Relaxed structures from a DFT study of these cases:
- solid Zr(C8H11)2Cl2 (C8H11 has SMILES Cc1c[c-](C)cc1C); molecular crystal, 2 formula units per primitive cell
- gaseous Zr(C8H11)2Cl2 (C8H11 has SMILES Cc1c[c-](C)cc1C); 2 formula units per primitive cell

They can include metastable forms, forms that only their symmetry keeps from distorting, and reference structures, such as a clean host or a free molecule. Many lattices were held, and may come from another functional.

The crystal (Zr(C8H11)2Cl2), relaxed in rev-vdW-DF2 with the lattice free:
{"group": "C2/c", "cell": {"a": 16.931, "b": 6.636, "c": 15.803, "beta": 119.59}, "sites": [["C", "8f", 0.0171, 0.1118, 0.1633], ["C", "8f", 0.0311, 0.1799, 0.9274], ["C", "8f", 0.0612, 0.0079, 0.4087], ["C", "8f", 0.0643, 0.1907, 0.6348], ["C", "8f", 0.0895, 0.3293, 0.0037], ["C", "8f", 0.0953, 0.0102, 0.691], ["C", "8f", 0.1563, 0.0874, 0.4631], ["C", "8f", 0.1922, 0.0468, 0.2591], ["Cl", "8f", 0.1259, 0.4266, 0.8288], ["H", "8f", 0.0175, 0.263, 0.1905], ["H", "8f", 0.0674, 0.4853, 0.9803], ["H", "8f", 0.0861, 0.3012, 0.0708], ["H", "8f", 0.1072, 0.3176, 0.6395], ["H", "8f", 0.161, 0.3165, 0.022], ["H", "8f", 0.1634, 0.2257, 0.4292], ["H", "8f", 0.1742, 0.1242, 0.5387], ["H", "8f", 0.1962, 0.1867, 0.2984], ["H", "8f", 0.2068, 0.0234, 0.9679], ["H", "8f", 0.2284, 0.0723, 0.218], ["H", "8f", 0.2292, 0.0728, 0.8126], ["Zr", "4e", 0, 0.1854, 0.75]]}

A free molecule (16 C, 2 Cl, 22 H and 1 Zr atoms), relaxed in rev-vdW-DF2:
41
pbc="F F F"
H -2.606 1.848 -2.001
H -1.876 0.52 -2.941
H -3.577 0.421 -2.441
H 2.442 -0.649 2.799
H 2.098 -2.132 1.87
H 3.71 -1.393 1.795
H -1.731 -1.037 3.447
H -3.408 -1.347 2.933
H -2.852 0.321 3.228
H -0.302 -2.566 2.212
H 0.001 -3.162 0.56
H -1.54 -3.513 1.367
H 0.501 1.122 -3.171
H 0.524 -0.659 -3.099
H 1.99 0.236 -3.545
H 1.451 3.079 -2.089
H 3.207 2.812 -1.96
H 2.314 3.592 -0.627
H -3.233 1.29 0.713
H -0.93 -1.642 -1.535
H 1.407 -1.828 -0.772
H 2.818 1.733 1.296
Cl -0.706 2.941 -0.215
Cl 0.161 1.024 2.85
C -2.574 0.757 -2.125
C 2.631 -1.171 1.85
C -2.554 -0.657 2.825
C -0.764 -2.74 1.228
C 1.106 0.249 -2.883
C 2.258 2.808 -1.395
C -2.631 0.417 0.461
C -1.4 -1.1 -0.715
C 1.66 -0.794 -0.544
C 2.427 1.068 0.526
C -2.187 0.073 -0.85
C 2.223 -0.335 0.676
C -2.17 -0.556 1.384
C -1.367 -1.49 0.661
C 1.529 0.308 -1.447
C 2.045 1.463 -0.782
Zr -0.094 0.688 0.457

A free molecule (16 C, 2 Cl, 22 H and 1 Zr atoms), relaxed in rev-vdW-DF2:
41
pbc="F F F"
H 0.085 -2.68 2.12
H 1.405 -2.791 0.926
H 1.778 -2.586 2.647
H 2.436 0.323 -2.141
H 1.663 0.375 -3.735
H 1.417 1.715 -2.595
H -0.694 2.505 3.432
H 0.009 3.49 2.127
H 0.995 3.06 3.546
H 1.614 3.344 0.208
H 2.857 2.248 -0.45
H 3.064 2.962 1.163
H -0.802 -3.569 -0.2
H -2.017 -3.635 -1.494
H -2.408 -2.834 0.043
H -3.851 -1.021 -0.912
H -3.762 -1.282 -2.671
H -3.786 0.374 -2.015
H -0.351 -0.165 3.313
H 2.544 -0.388 0.066
H 1.121 -1.967 -1.225
H -1.358 1.263 -2.773
Cl -2.52 -0.347 1.421
Cl -1.111 2.68 -0.273
C 1.077 -2.289 1.848
C 1.519 0.621 -2.669
C 0.221 2.69 2.851
C 2.321 2.541 0.463
C -1.605 -3.001 -0.69
C -3.406 -0.643 -1.844
C 0.356 0.114 2.535
C 1.85 -0.003 0.812
C 0.259 -1.352 -1.479
C -1.042 0.327 -2.318
C 1.061 -0.797 1.7
C 0.308 -0.082 -2.133
C 0.688 1.443 2.171
C 1.626 1.372 1.091
C -1.098 -1.712 -1.258
C -1.912 -0.656 -1.784
Zr -0.548 0.352 0.173
